Computed properties of CsNaHgS2 (I-4m2)

This crystal was built from CsNaHgTe2 (I-4m2; itself a constructed crystal) by replacing Te by S.

Our DFT code relaxed the cell in HSE06, with our DFT code's soft PAW datasets, plane waves to 420 eV, Gaussian smearing of 0.02 eV. That geometry also served for mBJ (VASP). A copy was also relaxed with r2SCAN (our DFT code) and the machine-learned potential PET-OMat-S.

Computing times, on virtual CPUs of a shared AMD EPYC server
Method | k-points | One run
HSE06 (our DFT code) | 6×6×6 | 72 s on 2 CPUs
r2SCAN (our DFT code) | 6×6×6 | 36 s on 1 CPU
mBJ (VASP) | 6×6×6 | not given
TASK (GPAW) | 6×6×6 | not given
DD-RSH-CAM (VASP) | 3×3×3 | not given
PET-OMat-S | n/a | under 1 s on 1 CPU
One run is the wall time to compute the 5-atom cell from scratch, at fixed geometry with those k-points, plus any analysis of its bands, orbitals and charges, which differs between methods. One run of DD-RSH-CAM (VASP) leaves out the run for its permittivity.

Spin-orbit coupling is left out of the properties listed below, though the crystal holds Hg. The formation energy's elemental references include the S8 molecule.

{"space_group": "I-4m2 (No. 119)", "abc_angstrom": [4.443, 4.443, 14.415], "angles": [90, 90, 90], "sites": [["Na", "2c", 0, 0.5, 0.25], ["S", "4e", 0, 0, 0.352], ["Cs", "2a", 0, 0, 0], ["Hg", "2d", 0.5, 0, 0.25]]}

At 0 K, HSE06 finds no imaginary vibration at the zone centre.

Band gap (eV): HSE06 gives 1.82, r2SCAN gives 1.28, mBJ gives 1.86
Formation energy (eV/atom): HSE06 gives −0.882, r2SCAN gives −0.976, PET-OMat-S gives −0.795
Volume per atom (Å³): HSE06 gives 28.45, r2SCAN gives 28.08, PET-OMat-S gives 29.24
Bulk modulus (GPa): PET-OMat-S gives 20
Harmonic-mean electron mass (m_e): r2SCAN gives 0.242, mBJ gives 0.354
Harmonic-mean hole mass (m_e): r2SCAN gives 0.62, mBJ gives 1.09
Shear modulus (GPa): PET-OMat-S gives 10

In HSE06 the gap is direct. The hybrid DD-RSH-CAM in the program VASP disagrees on the band gap, giving 2.42 eV.